Relaxed structures: Im-3m K(110) on Im-3m W(110)

4 cells of K(110) on 11 of W(110), with [001] along [1-13]; the film is strained by −1.2% and −1.2% in the plane and +0.5% along its normal. The learned potential PET-MAD placed the film on the substrate, for up to three pairs of terminations. DFT then relaxed up to 6 Å on each side of the interface, with the rest of the substrate held and the rest of the film rigid, and the same atoms of each slab alone.

The interface (K16W66), relaxed in r2SCAN+rVV10:
82
Lattice="0.9119 5.1584 0 -14.5901 2.5792 0 0 0 40.32" pbc="T T F"
W -7.294 1.292 7.391
W -4.559 1.292 7.391
W -1.823 1.292 7.391
W -13.677 3.871 7.391
W -10.942 3.871 7.391
W -8.206 3.871 7.391
W -5.47 3.871 7.391
W -2.735 3.871 7.391
W 0.001 3.872 7.391
W -11.854 6.451 7.391
W -9.118 6.451 7.391
W 0.001 0.001 9.542
W -11.853 2.58 9.542
W -9.118 2.58 9.542
W -6.382 2.58 9.542
W -3.646 2.58 9.542
W -0.911 2.58 9.542
W -12.765 5.16 9.542
W -10.029 5.16 9.542
W -7.294 5.16 9.542
W -4.558 5.16 9.542
W -1.822 5.16 9.542
W -7.295 1.29 11.77
W -4.559 1.29 11.77
W -1.824 1.29 11.77
W -13.678 3.869 11.77
W -10.943 3.869 11.77
W -8.207 3.869 11.77
W -5.471 3.869 11.77
W -2.736 3.869 11.77
W 0 3.869 11.77
W -11.854 6.448 11.77
W -9.119 6.448 11.77
W 0 0 14.003
W -11.854 2.579 14.004
W -9.119 2.579 14.001
W -6.384 2.58 14.004
W -3.648 2.58 14.003
W -0.911 2.579 14.004
W -12.768 5.159 14.002
W -10.031 5.159 14.003
W -7.295 5.159 14.003
W -4.559 5.158 14.002
W -1.825 5.159 14.003
W -7.295 1.29 16.239
W -4.561 1.291 16.242
W -1.825 1.29 16.245
W -13.678 3.867 16.242
W -10.944 3.869 16.239
W -8.206 3.871 16.244
W -5.475 3.867 16.245
W -2.734 3.868 16.241
W -0.003 3.87 16.241
W -11.853 6.45 16.245
W -9.122 6.446 16.244
W -11.854 2.583 18.435
W -9.119 2.58 18.377
W -6.385 2.577 18.435
W -3.648 2.581 18.428
W -0.909 2.587 18.415
W -12.769 5.15 18.39
W -10.032 5.158 18.435
W -7.295 5.16 18.434
W -4.557 5.167 18.39
W -1.827 5.152 18.415
W 0.911 5.158 18.428
K -1.82 1.292 21.583
K -9.115 2.56 21.597
K -5.025 4.477 21.588
K -12.288 5.84 21.588
K -5.71 1.954 25.475
K -13.002 3.248 25.477
K -1.604 3.893 25.475
K -8.901 5.175 25.477
K -1.998 1.296 29.279
K -9.293 2.585 29.279
K -5.19 4.52 29.279
K -12.485 5.809 29.279
K -5.645 1.939 33.044
K -12.94 3.229 33.044
K -1.541 3.873 33.044
K -8.836 5.163 33.044

The strained slab of Im-3m K(110) alone (K16), relaxed in r2SCAN+rVV10:
16
Lattice="0.9119 5.1584 0 -14.5901 2.5792 0 0 0 25.6" pbc="T T F"
K -1.75 1.261 7.176
K -9.047 2.547 7.174
K -4.944 4.483 7.18
K -12.24 5.775 7.187
K -5.68 1.952 10.937
K -12.975 3.241 10.939
K -1.576 3.886 10.932
K -8.872 5.173 10.933
K -1.999 1.291 14.662
K -9.294 2.58 14.662
K -5.191 4.515 14.662
K -12.486 5.804 14.662
K -5.645 1.934 18.426
K -12.94 3.224 18.426
K -1.542 3.868 18.426
K -8.837 5.158 18.426
